Computed properties of Na2WBr6 (Fm-3m)

This crystal was derived from Tl2WBr6 (Fm-3m; itself a constructed crystal) by replacing Tl by Na.

r2SCAN: meta-GGA DFT (our DFT code), gave the structure
HSE06: hybrid DFT (our DFT code), relaxed for itself
PBEsol: plane-wave DFT (GPAW), relaxed for itself

Computing times, on virtual CPUs of a shared AMD EPYC server
Method | k-points | One run
r2SCAN (our DFT code) | 5×5×5 | 19 s on 1 CPU
r2SCAN (VASP) | 5×5×5 | not given
PBEsol (GPAW) | 5×5×5 | not given
SCAN (VASP) | 5×5×5 | not given
HSE06 (our DFT code) | 5×5×5 | 34 s on 4 CPUs
One run is the wall time to compute the 9-atom cell from scratch, at fixed geometry with those k-points, plus any analysis of its bands, orbitals and charges, which differs between methods.

A machine-learned potential finds that this structure, once disturbed, distorts and gains at least 81 meV per atom. The formation energy's elemental references include the Br2 molecule. HSE06 tends to make a metal's bands too wide and its moments too large, so a GGA is often nearer to measurement. The density of states is a broadened average over interpolated bands, and can be 20% or more from the value at the Fermi level itself.

The crystal is cubic (Fm-3m). Its primitive cell in fractional coordinates:
a, b, c = 7.232, 7.232, 7.232 Å; α, β, γ = 60°, 60°, 60°
Br 0.7541 0.2459 0.2459
Br 0.2459 0.7541 0.7541
Br 0.2459 0.7541 0.2459
Br 0.7541 0.2459 0.7541
Br 0.2459 0.2459 0.7541
Br 0.7541 0.7541 0.2459
W 0 0 0
Na 0.25 0.25 0.25
Na 0.75 0.75 0.75

At 0 K, PBEsol finds it unstable, with imaginary vibration at the zone centre (down to 61i cm⁻¹).

Method | Formation energy (eV/atom) | Volume per atom (Å³) | Density of states at E_F (states/eV per atom) | Highest phonon at Γ (cm⁻¹)
r2SCAN | −1.053 | 29.71 | 1.02 | n/a
HSE06 | −0.877 | 30.04 | 0.92 | 296
PBEsol | −0.961 | 28.44 | 0.91 | 227

It has no band gap in r2SCAN, and the states at the Fermi level are mainly W d. It has none in HSE06 either. The machine-learned potential MACE-MPA-0 disagrees on the volume per atom, giving 32.27 Å³. The hybrid HSE12s in our DFT code has no result, as its electronic state failed the program's own checks. The hybrid HSE12s in the program VASP has no result, as it failed a test of convergence.